Relaxed crystal structures

CuHgGaTe3 (Cm), relaxed in r2SCAN:
{"group": "Im", "cell": {"a": 13.119, "b": 4.37, "c": 6.24, "beta": 90.04}, "sites": [["Cu", "2a", 0, 0, 0], ["Hg", "2a", 0.3339, 0, 0.0175], ["Ga", "2a", 0.6601, 0, 0.0248], ["Te", "2a", 0.5049, 0, 0.2879], ["Te", "2a", 0.8357, 0, 0.2273], ["Te", "2a", 0.1504, 0, 0.2685]]}

AgHgGaTe3 (Cm), relaxed in r2SCAN:
{"group": "Im", "cell": {"a": 13.445, "b": 4.46, "c": 6.468, "beta": 89.97}, "sites": [["Ag", "2a", 0, 0, 0], ["Hg", "2a", 0.3295, 0, 0.0043], ["Ga", "2a", 0.6597, 0, 0.0185], ["Te", "2a", 0.5018, 0, 0.2493], ["Te", "2a", 0.8251, 0, 0.2338], ["Te", "2a", 0.1595, 0, 0.2757]]}

Hg2ZnTe2Se (Imm2), relaxed in r2SCAN:
{"group": "Imm2", "cell": {"a": 13.369, "b": 4.405, "c": 6.281}, "sites": [["Zn", "2a", 0, 0, 0], ["Hg", "4c", 0.3428, 0, 0.034], ["Se", "2b", 0.5, 0, 0.3002], ["Te", "4c", 0.1579, 0, 0.2537]]}

HgAl2Sb2Te (Imm2), relaxed in r2SCAN:
{"group": "Imm2", "cell": {"a": 13.335, "b": 4.412, "c": 6.35}, "sites": [["Hg", "2a", 0, 0, 0], ["Al", "4c", 0.3318, 0, 0.9592], ["Te", "2b", 0.5, 0, 0.186], ["Sb", "4c", 0.1771, 0, 0.224]]}

HgAlSbTe (Pmm2), relaxed in r2SCAN:
{"group": "Pmm2", "cell": {"a": 4.554, "b": 4.438, "c": 6.387}, "sites": [["Hg", "1a", 0, 0, 0], ["Sb", "1c", 0.5, 0, 0.235], ["Al", "1d", 0.5, 0.5, 0.4622], ["Te", "1b", 0, 0.5, 0.6991]]}

HgAlAsTe (Pmm2), relaxed in r2SCANh:
{"group": "Pmm2", "cell": {"a": 4.388, "b": 4.171, "c": 6.227}, "sites": [["Hg", "1a", 0, 0, 0], ["As", "1c", 0.5, 0, 0.2152], ["Al", "1d", 0.5, 0.5, 0.4236], ["Te", "1b", 0, 0.5, 0.6714]]}

LiBiHgAl2Te3 (Pmm2), relaxed in r2SCANh:
{"group": "Pmm2", "cell": {"a": 8.773, "b": 4.422, "c": 6.541}, "sites": [["Hg", "1a", 0, 0, 0], ["Li", "1c", 0.5, 0, -0.0167], ["Al", "2f", 0.254, 0.5, 0.5008], ["Bi", "1b", 0, 0.5, 0.7369], ["Te", "2e", 0.2629, 0, 0.2646], ["Te", "1d", 0.5, 0.5, 0.7335]]}

AgHgAl2SbTe3 (Pmm2), relaxed in r2SCAN:
{"group": "Pmm2", "cell": {"a": 8.762, "b": 4.445, "c": 6.466}, "sites": [["Hg", "1a", 0, 0, 0], ["Ag", "1c", 0.5, 0, 1.0106], ["Al", "2f", 0.2489, 0.5, 0.5235], ["Sb", "1b", 0, 0.5, 0.7567], ["Te", "2e", 0.2547, 0, 0.287], ["Te", "1d", 0.5, 0.5, 0.7529]]}

Hg2Al2Sb2TeSe (Cmm2), relaxed in r2SCAN:
{"group": "Cmm2", "cell": {"a": 8.957, "b": 8.786, "c": 6.279}, "sites": [["Hg", "4e", 0, 0.2314, 0], ["Sb", "4c", 0.25, 0.25, 0.244], ["Al", "4d", 0.2734, 0, 0.4759], ["Te", "2a", 0, 0, 0.686], ["Se", "2b", 0, 0.5, 0.7052]]}

HgAl2BiSbTe (Cm), relaxed in r2SCANh:
{"group": "Im", "cell": {"a": 13.543, "b": 4.484, "c": 6.384, "beta": 90.09}, "sites": [["Hg", "2a", 0, 0, 0], ["Al", "2a", 0.3044, 0, 0.0183], ["Al", "2a", 0.6425, 0, 1.0101], ["Bi", "2a", 0.474, 0, 0.2387], ["Te", "2a", 0.8016, 0, 0.2698], ["Sb", "2a", 0.1538, 0, 0.2822]]}

Ag2BiHg2Al4SbTe6 (Pmm2), relaxed in r2SCAN:
{"group": "Pmm2", "cell": {"a": 8.8, "b": 8.901, "c": 6.504}, "sites": [["Hg", "2g", 0, 0.2413, 0], ["Ag", "2h", 0.5, 0.2514, -0.0026], ["Al", "2e", 0.2512, 0, 0.5137], ["Al", "2f", 0.2508, 0.5, 0.5103], ["Sb", "1a", 0, 0, 0.7413], ["Bi", "1b", 0, 0.5, 0.7536], ["Te", "4i", 0.2575, 0.2486, 0.2762], ["Te", "1c", 0.5, 0, 0.7442], ["Te", "1d", 0.5, 0.5, 0.7396]]}

HgAl3BiSb2Te (Pmm2), relaxed in r2SCANh:
{"group": "Pmm2", "cell": {"a": 4.459, "b": 4.426, "c": 12.766}, "sites": [["Hg", "1a", 0, 0, 0], ["Bi", "1c", 0.5, 0, 0.1305], ["Al", "1d", 0.5, 0.5, 0.2536], ["Sb", "1b", 0, 0.5, 0.3731], ["Al", "1a", 0, 0, 0.4912], ["Sb", "1c", 0.5, 0, 0.6105], ["Al", "1d", 0.5, 0.5, 0.727], ["Te", "1b", 0, 0.5, 0.8464]]}

HgAlSbTe (Pmm2), relaxed in r2SCANh:
{"group": "Pmm2", "cell": {"a": 4.521, "b": 4.436, "c": 12.839}, "sites": [["Hg", "1a", 0, 0, 0], ["Sb", "1c", 0.5, 0, 0.1187], ["Al", "1d", 0.5, 0.5, 0.2325], ["Sb", "1b", 0, 0.5, 0.3508], ["Al", "1a", 0, 0, 0.4651], ["Te", "1c", 0.5, 0, 0.5838], ["Hg", "1d", 0.5, 0.5, 0.7317], ["Te", "1b", 0, 0.5, 0.8538]]}

HgAlSbTe (Pmm2), relaxed in r2SCAN:
{"group": "Pmm2", "cell": {"a": 4.523, "b": 4.446, "c": 12.896}, "sites": [["Hg", "1a", 0, 0, 0], ["Sb", "1c", 0.5, 0, 0.1194], ["Al", "1d", 0.5, 0.5, 0.233], ["Sb", "1b", 0, 0.5, 0.3511], ["Al", "1a", 0, 0, 0.4652], ["Te", "1c", 0.5, 0, 0.5839], ["Hg", "1d", 0.5, 0.5, 0.7317], ["Te", "1b", 0, 0.5, 0.8545]]}

HgAlSbTe (Pmn21), relaxed in r2SCAN:
{"group": "Pmn2_1", "cell": {"a": 4.45, "b": 9.037, "c": 6.361}, "sites": [["Al", "2a", 0, 0.1262, 0], ["Sb", "2a", 0, 0.8968, 0.2668], ["Te", "2a", 0, 0.3797, 0.2038], ["Hg", "2a", 0, 0.6754, -0.0249]]}
